Relaxed structures from a DFT study of N on O's site in amorphous InGaZnO4 of low density (4.75 g/cm³)

They can include metastable forms and reference structures, such as a clean host or a free molecule. Learned potentials proposed many of the starting structures, and made any amorphous part.

A periodic cell (Ga24In24NO95Zn24, charge -1), relaxed in HSE06:
168
Lattice="13.6523 0 0 0 13.6523 0 0 0 13.6523" pbc="T T T"
In 5.716 2.571 -0.001
In 10.964 9.618 0.135
Zn 7.873 5.107 0.185
In 12.811 12.739 0.249
O 6.025 0.574 0.28
O 9.75 5.06 0.645
O 11.406 7.71 0.581
O 12.658 10.681 0.598
O 8.816 9.61 0.804
In 1.911 1.845 0.907
N 2.046 5.868 1.092
O 7.532 6.988 1.061
In 5.317 7.657 1.14
Zn 9.465 13.469 1.077
O 6.685 3.952 1.194
Ga 0.437 5.011 1.286
Ga 7.432 10.796 1.291
O 4.042 2.174 1.497
O 3.509 8.674 1.481
O 11.332 13.524 1.484
O 0.506 3.186 1.652
Zn 4.924 0.181 1.809
Ga 2.061 7.516 1.923
O 0.513 8.519 1.851
O 8.33 12.106 2.127
O 3.735 12.394 2.141
Ga 0.024 10.308 2.218
O 6.109 9.954 2.267
Ga 9.905 4.968 2.445
O 13.642 12.283 2.389
In 12.32 7.626 2.5
In 3.989 10.369 2.547
O 9.009 1.012 2.591
Zn 8.419 7.192 2.724
Zn 10.713 1.738 2.823
O 13.275 5.806 2.784
O 1.818 1.214 2.915
Ga 6.549 4.368 2.945
O 10.41 6.683 3.048
O 1.82 10.626 3.05
In 1.903 12.844 3.042
In 3.52 3.23 3.244
O 10.758 3.601 3.178
O 5.541 7.458 3.215
O 6.22 0.38 3.274
O 12.259 9.656 3.3
Zn 12.09 13.036 3.282
O 8.149 5.241 3.357
Ga 7.94 13.401 3.36
O 4.828 4.87 3.47
In 0.308 2.516 3.709
O 2.424 6.945 3.721
Zn 6.684 9.005 3.844
O 12.257 1.281 3.912
Ga 4.195 6.572 4.109
O 1.9 3.881 4.152
O 6.927 3.169 4.337
O 8.404 8.127 4.342
In 0.851 5.676 4.518
Ga 5.995 1.615 4.557
O 3.848 10.031 4.701
O 4.196 1.98 4.757
Ga 2.122 10.615 4.903
Zn 11.319 3.92 4.99
O 13.233 4.01 5.107
In 10.266 7.117 5.132
O 2.103 12.482 5.116
O 11.426 12.597 5.116
O 8.198 12.902 5.099
O 12.312 7.439 5.192
Zn 12.634 9.48 5.154
In 7.988 4.615 5.539
O 6.395 9.483 5.689
O 9.998 5.113 5.789
O 4.184 7.201 5.849
O 0.846 9.814 5.819
Ga 9.766 12.288 5.825
O 0.345 1.141 6.031
Ga 4.654 9.02 6.052
In 11.933 0.725 6.16
Zn 7.546 7.872 6.198
O 5.983 0.915 6.261
O 11.44 2.666 6.539
O 0.992 6.27 6.494
Ga 4.287 1.714 6.604
O 6.966 6.059 6.601
Ga 1.56 13.498 6.564
Zn 13.552 3.063 6.747
O 9.436 7.896 6.827
O 9.486 10.814 6.819
O 9.757 0.152 7.031
In 7.636 0.137 7.148
O 12.214 9.48 7.087
O 8.248 3.345 7.164
In 13.053 7.433 7.218
Zn 7.615 10.279 7.201
O 2.875 0.909 7.379
O 5.038 3.18 7.383
In 2.616 7.307 7.439
Zn 10.113 3.564 7.631
O 3.838 9.07 7.688
O 0.95 12.334 7.837
In 0.497 10.283 7.867
O 6.965 11.998 7.892
Ga 6.728 3.059 8.144
O 6.932 8.665 8.149
O 0.967 8.328 8.317
In 10.935 10.561 8.372
O 0.585 3.088 8.498
O 11.564 6.626 8.492
Ga 9.927 7.501 8.488
O 12.247 0.664 8.568
O 2.892 5.663 8.644
In 6.765 6.53 8.626
Zn 4.202 4.32 8.723
O 7.249 1.439 8.848
Zn 10.361 0.18 8.867
Zn 1.996 1.703 8.987
O 11.136 3.754 9.223
Zn 1.31 4.795 9.18
Zn 5.165 9.043 9.162
O 6.25 4.469 9.307
O 12.797 10.958 9.328
O 8.74 6.399 9.387
Zn 12.57 2.439 9.535
O 10.103 9.018 9.503
O 10.054 12.009 9.577
In 13.361 12.869 9.638
O 3.244 2.951 9.757
In 6.587 11.804 9.84
Ga 11.676 5.367 9.87
O 5.414 7.251 9.989
O 1.197 0.455 10.295
O 13.442 5.303 10.317
O 5.057 10.542 10.393
O 9.897 0.921 10.569
In 7.965 1.358 10.832
Ga 9.307 9.7 10.994
O 7.727 10.517 10.99
O 6.666 13.387 11.143
Zn 6.388 4.199 11.223
Ga 8.999 6.368 11.199
O 13.369 2.641 11.407
O 10.715 5.811 11.406
Ga 3.151 3.258 11.524
In 10.372 12.706 11.536
O 2.006 4.689 11.809
Zn 5.677 7 11.801
O 12.418 13.061 11.803
Ga 0.745 1.176 11.913
Ga 0.166 4.396 11.892
O 7.472 5.719 11.991
O 9.054 8.07 11.998
Zn 5.998 10.187 12.025
O 7.279 2.738 12.119
O 10.438 10.627 12.11
O 4.749 3.733 12.235
O 2.375 1.963 12.537
Ga 6.993 13.052 12.925
O 8.844 13.29 12.943
O 6.259 8.581 13.016
Zn 3.008 5.693 13.179
Zn 11.262 5.942 13.335
O 4.747 6.382 13.296
O 12.997 5.043 13.388
Ga 8.016 8.27 13.489
O 6.456 11.416 13.509
O 0.704 0.388 13.59
